Relaxed crystal structures

Ga2Se (I41/amd), relaxed in r2SCAN+rVV10:
{"group": "I4_1/amd", "origin": 2, "cell": {"a": 4.278, "c": 15.94}, "sites": [["Ga", "8e", 0, 0.25, 0.2177], ["Se", "4a", 0, 0.75, 0.125]]}

Ga2Se (P-3m1), relaxed in r2SCAN+rVV10:
{"group": "P-3m1", "cell": {"a": 3.67, "c": 12.108}, "sites": [["Ga", "2d", "1/3", "2/3", 0.0629], ["Ga", "2d", "1/3", "2/3", 0.2644], ["Se", "2d", "2/3", "1/3", 0.3636]]}

Ga2Se (P-1), relaxed in r2SCAN+rVV10:
{"group": "P-1", "cell": {"a": 3.77, "b": 6.482, "c": 66.899, "alpha": 92, "beta": 88.79, "gamma": 90.03}, "sites": [["Ga", "2i", 0.1727, 0.0942, 0.015], ["Ga", "2i", 0.3766, 0.6925, 0.006], ["Ga", "2i", 0.8642, 0.4713, 0.0282], ["Ga", "2i", 0.6693, 1.0768, 0.0429], ["Ga", "2i", 0.1236, -0.0011, 0.0701], ["Ga", "2i", 0.3401, 0.7097, 0.0454], ["Ga", "2i", 0.5869, 0.4062, 0.0661], ["Ga", "2i", 0.6509, 0.7347, 0.0926], ["Ga", "2i", 0.135, -0.0025, 0.1085], ["Ga", "2i", 0.0826, 0.3683, 0.0928], ["Ga", "2i", 0.61, 0.2679, 0.1203], ["Ga", "2i", 0.165, 0.6274, 0.1218], ["Ga", "2i", 0.6274, 0.2282, 0.1567], ["Ga", "2i", 0.1272, 0.7015, 0.1581], ["Se", "2i", 0.1207, 0.0539, 0.1728], ["Se", "2i", 0.621, 0.5561, 0.1766], ["Se", "2i", 0.6031, 0.2354, 0.224], ["Se", "2i", 0.1031, 0.7364, 0.2241], ["Ga", "2i", 0.0965, 0.0766, 0.2414], ["Ga", "2i", 0.5966, 0.5758, 0.2414], ["Ga", "2i", 0.0829, 0.0897, 0.2778], ["Ga", "2i", 0.583, 0.5891, 0.2777], ["Se", "2i", 0.5765, 0.2616, 0.2951], ["Se", "2i", 0.0766, 0.7615, 0.295], ["Se", "2i", 0.0583, 0.4423, 0.3442], ["Se", "2i", 0.5583, -0.0577, 0.3442], ["Ga", "2i", 0.5517, 0.2826, 0.3615], ["Ga", "2i", 0.0517, 0.7826, 0.3615], ["Ga", "2i", 0.5381, 0.2957, 0.3979], ["Ga", "2i", 0.0381, 0.7957, 0.3979], ["Se", "2i", 0.0317, 0.4679, 0.4152], ["Se", "2i", 0.5317, -0.0321, 0.4152], ["Se", "2i", 0.5131, 0.3219, 0.4646], ["Se", "2i", 0.0131, 0.8218, 0.4646], ["Ga", "2i", 0.0067, 0.4941, 0.4819], ["Ga", "2i", 0.5067, -0.0059, 0.4819]]}

Ga2Se (P21/c), relaxed in r2SCAN+rVV10:
{"group": "P2_1/c", "cell": {"a": 33.92, "b": 7.553, "c": 6.433, "beta": 90.2}, "sites": [["Ga", "4e", 0.0335, 0.3943, 0.0698], ["Ga", "4e", 0.0142, 0.088, 0.1656], ["Ga", "4e", 0.0781, 0.9055, 0.3143], ["Ga", "4e", 0.0618, 0.5967, 0.4016], ["Ga", "4e", 0.113, 0.3769, 0.553], ["Ga", "4e", 0.1106, 1.0546, 0.6399], ["Ga", "4e", 0.1848, 0.3918, 0.5745], ["Ga", "4e", 0.1754, 0.8996, 0.5823], ["Se", "4e", 0.2167, 0.3681, 0.9141], ["Se", "4e", 0.2116, 0.8456, 0.9082], ["Se", "4e", 0.3111, 0.3758, 0.5762], ["Se", "4e", 0.311, 0.875, 0.5772], ["Ga", "4e", 0.3452, 0.3751, 0.9125], ["Ga", "4e", 0.3454, 0.8743, 0.9122], ["Ga", "4e", 0.4169, 0.3749, 0.9138], ["Ga", "4e", 0.4171, 0.8747, 0.9137], ["Se", "4e", 0.4512, 0.375, 0.5794], ["Se", "4e", 0.4513, 0.8753, 0.5793]]}

Ga13Se6 (P-3), no spin, relaxed in r2SCAN+rVV10:
{"group": "P-3", "cell": {"a": 6.515, "c": 11.831}, "sites": [["Ga", "1a", 0, 0, 0], ["Ga", "6g", 0.416, 0.0961, 0.0616], ["Ga", "6g", 0.3358, 0.0062, 0.2645], ["Se", "6g", 0.6643, -0.0062, 0.3627]]}

Ga2Se (P-3), relaxed in r2SCAN+rVV10:
{"group": "P-3", "cell": {"a": 6.543, "c": 44.425}, "sites": [["Ga", "6g", 0.4362, 0.0941, 0.0223], ["Ga", "2c", 0, 0, 0.0285], ["Ga", "2d", "1/3", "2/3", 0.034], ["Ga", "6g", 0.241, -0.0068, 0.079], ["Ga", "2d", "1/3", "2/3", 0.0924], ["Ga", "6g", 0.9195, 0.5654, 0.1135], ["Ga", "6g", 0.9965, 0.6631, 0.1675], ["Se", "6g", 0.3285, -0.0046, 0.1934], ["Se", "6g", 0.6666, 0.0001, 0.2668], ["Ga", "6g", 0.3333, 0, 0.2927], ["Ga", "6g", 0.3333, -0.0001, 0.3474], ["Se", "6g", 0.6667, 0, 0.3732], ["Se", "6g", 0.3333, 0, 0.4469], ["Ga", "2c", 0, 0, 0.4727], ["Ga", "2d", "1/3", "2/3", 0.4727], ["Ga", "2d", "2/3", "1/3", 0.4727]]}

Ga2Se (P-3m1), relaxed in r2SCAN+rVV10:
{"group": "P-3m1", "cell": {"a": 3.671, "c": 24.388}, "sites": [["Ga", "2d", "1/3", "2/3", 0.0273], ["Ga", "2d", "1/3", "2/3", 0.1268], ["Se", "2c", 0, 0, 0.1796], ["Ga", "2d", "2/3", "1/3", 0.2846], ["Se", "2d", "1/3", "2/3", 0.3996], ["Ga", "2c", 0, 0, 0.4504]]}

Ga2Se (Pc), relaxed in r2SCAN+rVV10:
{"group": "Pc", "cell": {"a": 34.385, "b": 7.57, "c": 6.441, "beta": 94.51}, "sites": [["Ga", "2a", 0.0377, 0.1583, 0.0018], ["Ga", "2a", 0.0296, 0.8389, 0.085], ["Ga", "2a", 0.094, 0.6545, 0.2992], ["Ga", "2a", 0.0641, 0.3631, 0.3218], ["Ga", "2a", 0.1155, 0.1475, 0.5197], ["Ga", "2a", 0.1152, 0.8286, 0.6219], ["Ga", "2a", 0.9791, 0.3415, 0.8229], ["Ga", "2a", 0.9871, 0.6611, 0.74], ["Ga", "2a", 0.9229, 0.8452, 0.53], ["Ga", "2a", 0.9525, 0.1369, 0.5021], ["Ga", "2a", 0.8999, 0.3511, 0.3079], ["Ga", "2a", 0.9021, 0.6703, 0.2064], ["Se", "2a", 0.2048, 0.1243, 0.8542], ["Se", "2a", 0.204, 0.6244, 0.8548], ["Ga", "2a", 0.2387, 0.1263, 0.5328], ["Ga", "2a", 0.2383, 0.625, 0.5343], ["Ga", "2a", 0.3096, 0.1262, 0.5628], ["Ga", "2a", 0.3093, 0.625, 0.5644], ["Se", "2a", 0.3431, 0.125, 0.913], ["Se", "2a", 0.3434, 0.6239, 0.9129], ["Se", "2a", 0.439, 0.125, 0.6138], ["Se", "2a", 0.439, 0.625, 0.6138], ["Ga", "2a", 0.4728, 0.125, 0.2928], ["Ga", "2a", 0.4728, 0.625, 0.2928], ["Ga", "2a", 0.5438, 0.125, 0.3227], ["Ga", "2a", 0.5438, 0.625, 0.3227], ["Se", "2a", 0.5776, 0.125, 0.672], ["Se", "2a", 0.5776, 0.625, 0.672], ["Se", "2a", 0.6731, 0.1243, 0.3722], ["Se", "2a", 0.6736, 0.6248, 0.3729], ["Ga", "2a", 0.7072, 0.1246, 1.0521], ["Ga", "2a", 0.7071, 0.6263, 1.0511], ["Ga", "2a", 0.7782, 0.1244, 1.0823], ["Ga", "2a", 0.778, 0.6264, 1.0811], ["Se", "2a", 0.8127, 0.1247, 0.431], ["Se", "2a", 0.8118, 0.6247, 0.4314]]}

Ga2Se (P-3m1), relaxed in r2SCAN+rVV10:
{"group": "P-3m1", "cell": {"a": 3.816, "c": 130.592}, "sites": [["Ga", "2c", 0, 0, 0.0093], ["Ga", "2c", 0, 0, 0.1735], ["Ga", "2c", 0, 0, 0.1922], ["Ga", "2c", 0, 0, 0.2958], ["Ga", "2c", 0, 0, 0.3145], ["Ga", "2c", 0, 0, 0.3849], ["Ga", "2c", 0, 0, 0.4062], ["Ga", "2c", 0, 0, 0.4618], ["Ga", "2c", 0, 0, 0.4831], ["Ga", "2d", "1/3", "2/3", 0.0517], ["Ga", "2d", "1/3", "2/3", 0.0704], ["Ga", "2d", "1/3", "2/3", 0.4178], ["Ga", "2d", "1/3", "2/3", 0.4391], ["Ga", "2d", "1/3", "2/3", 0.4729], ["Ga", "2d", "1/3", "2/3", 0.4941], ["Ga", "2d", "1/3", "2/3", 0.5499], ["Ga", "2d", "1/3", "2/3", 0.5711], ["Ga", "2d", "1/3", "2/3", 0.6046], ["Ga", "2d", "1/3", "2/3", 0.6246], ["Ga", "2d", "1/3", "2/3", 0.6432], ["Ga", "2d", "1/3", "2/3", 0.7467], ["Ga", "2d", "1/3", "2/3", 0.7653], ["Ga", "2d", "1/3", "2/3", 0.8687], ["Ga", "2d", "1/3", "2/3", 0.8874], ["Se", "2c", 0, 0, 0.0431], ["Se", "2c", 0, 0, 0.079], ["Se", "2c", 0, 0, 0.226], ["Se", "2c", 0, 0, 0.262], ["Se", "2c", 0, 0, 0.3481], ["Se", "2d", "1/3", "2/3", 0.0179], ["Se", "2d", "1/3", "2/3", 0.104], ["Se", "2d", "1/3", "2/3", 0.1399], ["Se", "2d", "1/3", "2/3", 0.6769], ["Se", "2d", "1/3", "2/3", 0.7128], ["Se", "2d", "1/3", "2/3", 0.7992], ["Se", "2d", "1/3", "2/3", 0.8351]]}

Ga2Se (P-3m1), relaxed in r2SCAN+rVV10:
{"group": "P-3m1", "cell": {"a": 3.81, "c": 141.713}, "sites": [["Ga", "2d", "2/3", "1/3", 0.0048], ["Ga", "2c", 0, 0, 0.0151], ["Ga", "2d", "2/3", "1/3", 0.0252], ["Ga", "2d", "1/3", "2/3", 0.0351], ["Ga", "2c", 0, 0, 0.0454], ["Ga", "2d", "1/3", "2/3", 0.056], ["Ga", "2d", "2/3", "1/3", 0.0657], ["Ga", "2c", 0, 0, 0.0756], ["Ga", "2d", "2/3", "1/3", 0.0863], ["Ga", "2d", "1/3", "2/3", 0.0968], ["Ga", "2c", 0, 0, 0.1065], ["Ga", "2d", "1/3", "2/3", 0.1164], ["Ga", "2c", 0, 0, 0.1251], ["Ga", "2c", 0, 0, 0.1423], ["Se", "2d", "1/3", "2/3", 0.1503], ["Se", "2d", "2/3", "1/3", 0.1732], ["Ga", "2d", "1/3", "2/3", 0.1812], ["Ga", "2d", "1/3", "2/3", 0.1983], ["Se", "2d", "2/3", "1/3", 0.2063], ["Se", "2d", "1/3", "2/3", 0.2296], ["Ga", "2d", "2/3", "1/3", 0.2376], ["Ga", "2d", "2/3", "1/3", 0.2547], ["Se", "2d", "1/3", "2/3", 0.2627], ["Se", "2d", "2/3", "1/3", 0.286], ["Ga", "2d", "1/3", "2/3", 0.294], ["Ga", "2d", "1/3", "2/3", 0.3111], ["Se", "2d", "2/3", "1/3", 0.3191], ["Se", "2d", "1/3", "2/3", 0.3424], ["Ga", "2d", "2/3", "1/3", 0.3504], ["Ga", "2d", "2/3", "1/3", 0.3676], ["Se", "2d", "1/3", "2/3", 0.3755], ["Se", "2d", "2/3", "1/3", 0.3988], ["Ga", "2d", "1/3", "2/3", 0.4068], ["Ga", "2d", "1/3", "2/3", 0.424], ["Se", "2d", "2/3", "1/3", 0.432], ["Se", "2d", "1/3", "2/3", 0.4552], ["Ga", "2d", "2/3", "1/3", 0.4632], ["Ga", "2d", "2/3", "1/3", 0.4804], ["Se", "2d", "1/3", "2/3", 0.4884]]}

Ga2Se (R-3), relaxed in r2SCAN+rVV10:
{"group": "R-3", "cell": {"a": 6.405, "c": 140.822}, "sites": [["Ga", "6c", 0, 0, 0.0617], ["Ga", "6c", 0, 0, 0.079], ["Ga", "6c", 0, 0, 0.2543], ["Ga", "6c", 0, 0, 0.2715], ["Ga", "6c", 0, 0, 0.395], ["Ga", "6c", 0, 0, 0.4122], ["Ga", "18f", 0.0105, 0.3547, 0.3116], ["Ga", "18f", 0.0078, 0.6856, 0.7858], ["Ga", "18f", 0.0372, 0.7769, 0.8029], ["Ga", "18f", 0.0435, 0.262, 0.1622], ["Ga", "18f", 0.0411, 0.2716, 0.662], ["Ga", "18f", 0.0513, 0.7762, 0.5214], ["Se", "6c", 0, 0, 0.0302], ["Se", "6c", 0, 0, 0.1109], ["Se", "6c", 0, 0, 0.2238], ["Se", "6c", 0, 0, 0.3046], ["Se", "6c", 0, 0, 0.3648], ["Se", "6c", 0, 0, 0.4453], ["Se", "18f", 0.0006, 0.3348, 0.246], ["Se", "18f", 0.0006, 0.6658, 0.3867]]}
